Relaxed point defects in LiNiSb (F-43m)

Each is one defect in a periodic cell, named by the atoms that it adds and removes. Nearby atoms may have rearranged, and its site needn't be the most stable one. Unless it was free, the lattice is the bulk crystal's, which may come from another functional.

One Li vacancy (Li15Ni16Sb16), relaxed in r2SCAN:
47
Lattice="-5.8663 5.8663 -5.8663 5.8663 5.8663 -5.8663 5.8663 -5.8663 -5.8663" pbc="T T T"
Sb 2.955 5.885 -14.647
Ni 7.33 4.395 -13.196
Sb 2.936 2.93 -11.758
Sb 0.041 0.029 -11.703
Li 5.871 2.953 -11.737
Sb 5.837 5.826 -11.703
Li 2.944 5.866 -11.733
Sb 2.915 8.777 -11.714
Sb 5.735 0.131 -11.602
Ni 7.358 1.467 -10.266
Ni 1.563 1.529 -10.204
Ni 4.338 4.303 -10.204
Ni -1.419 4.429 -10.24
Ni 1.438 7.285 -10.24
Li 0.001 0 -8.81
Sb 2.936 -0.025 -8.802
Li 5.871 -0.005 -8.779
Li -2.898 2.945 -8.788
Sb 0.025 2.893 -8.84
Sb 5.892 2.93 -8.802
Sb 2.974 5.842 -8.84
Sb -0.019 8.818 -8.822
Li 2.921 8.764 -8.788
Ni 2.721 3.145 -8.588
Li 0.132 5.734 -8.612
Ni 4.338 1.529 -7.43
Ni -1.467 7.333 -7.358
Ni 7.33 -1.463 -7.338
Ni -1.419 1.493 -7.304
Ni -4.394 4.403 -7.33
Ni 4.373 7.285 -7.304
Li 0.132 3.121 -5.998
Li 2.746 5.734 -5.998
Li 5.867 -2.944 -5.866
Li 2.944 0 -5.867
Sb 5.837 0.029 -5.907
Sb 2.974 2.893 -5.891
Li 5.866 2.923 -5.867
Li -2.953 5.861 -5.871
Sb 2.955 -2.914 -5.848
Ni 1.438 1.493 -4.447
Ni -1.467 4.375 -4.4
Ni 4.373 4.429 -4.447
Sb 2.915 0.019 -2.955
Li 2.921 2.945 -2.968
Li 0 0 -2.944
Sb -0.019 2.911 -2.915

One Ni vacancy (Li16Ni15Sb16), relaxed in r2SCAN:
47
Lattice="-5.8663 5.8663 -5.8663 5.8663 5.8663 -5.8663 5.8663 -5.8663 -5.8663" pbc="T T T"
Ni 4.41 4.41 -16.112
Sb 5.858 2.93 -14.658
Sb 2.93 5.858 -14.658
Ni 7.312 4.41 -13.209
Ni 4.41 7.312 -13.209
Sb 3.05 3.05 -11.85
Li 8.781 0.003 -11.73
Li 5.885 2.93 -11.73
Li 2.93 5.885 -11.73
Sb 5.858 5.858 -11.729
Li 0.003 8.781 -11.73
Li 2.756 0.177 -11.556
Li 0.177 2.756 -11.556
Ni 7.333 1.467 -10.266
Ni 1.467 7.333 -10.266
Ni 4.39 4.39 -10.245
Li 0.177 0.177 -8.976
Li 2.756 2.756 -8.976
Sb 5.858 -2.925 -8.803
Li 5.885 0.003 -8.802
Sb 5.87 2.941 -8.791
Li 8.781 2.93 -8.802
Sb -2.925 5.858 -8.803
Li 0.003 5.885 -8.802
Sb 2.941 5.87 -8.791
Li 2.93 8.781 -8.802
Sb 3.05 -0.117 -8.682
Sb -0.117 3.05 -8.682
Ni 4.41 -4.379 -7.323
Ni 7.312 -1.476 -7.323
Ni 4.39 1.487 -7.343
Ni -4.379 4.41 -7.323
Ni 1.487 4.39 -7.343
Ni -1.476 7.312 -7.323
Sb 5.749 5.749 -5.983
Sb 2.93 -2.925 -5.874
Sb 5.858 0.003 -5.874
Sb -2.925 2.93 -5.874
Sb 2.941 2.941 -5.863
Sb 0.003 5.858 -5.874
Li 2.93 0.003 -5.848
Li 0.003 2.93 -5.848
Ni 4.41 -1.476 -4.42
Ni 1.467 1.467 -4.4
Ni -1.476 4.41 -4.42
Li 0.003 0.003 -2.951
Li 2.93 2.93 -2.951

One Sb vacancy (Li16Ni16Sb15), relaxed in r2SCAN:
47
Lattice="-5.8663 5.8663 -5.8663 5.8663 5.8663 -5.8663 5.8663 -5.8663 -5.8663" pbc="T T T"
Li 5.866 2.933 -11.733
Sb 2.958 2.958 -11.735
Li 2.933 5.866 -11.733
Ni 7.34 1.442 -10.291
Ni 4.424 4.424 -10.258
Ni 1.442 7.34 -10.291
Ni 1.69 1.69 -10.043
Li 0 0 -8.982
Sb 2.958 -0.003 -8.775
Li 5.866 0 -8.799
Sb 8.775 0.003 -8.775
Sb 5.863 2.908 -8.824
Sb -0.003 2.958 -8.775
Li 0 5.866 -8.799
Sb 2.908 5.863 -8.824
Sb 0.003 8.775 -8.775
Li 3.049 3.049 -8.684
Ni 7.308 -1.474 -7.308
Ni 1.442 -1.442 -7.34
Ni -1.442 1.442 -7.34
Ni 4.424 1.474 -7.308
Ni 1.474 4.424 -7.308
Ni -1.474 7.308 -7.308
Li 5.866 -3.116 -5.866
Sb 2.908 -2.908 -5.863
Sb 0 0 -5.866
Li 2.933 0 -5.866
Sb 5.866 0 -5.866
Sb -2.908 2.908 -5.863
Li 0 2.933 -5.866
Sb 2.908 2.908 -5.869
Li 5.866 3.116 -5.866
Li -3.116 5.866 -5.866
Sb 0 5.866 -5.866
Li 3.116 5.866 -5.866
Ni 4.424 -1.474 -4.424
Ni 1.442 1.442 -4.392
Ni -1.474 4.424 -4.424
Ni 4.176 4.176 -4.176
Li 3.049 -3.049 -3.049
Sb 2.958 0.003 -2.958
Li -3.049 3.049 -3.049
Sb 0.003 2.958 -2.958
Li 0 0 -2.75
Li 2.818 2.818 -2.818
Ni 1.69 -1.69 -1.69
Ni -1.69 1.69 -1.69
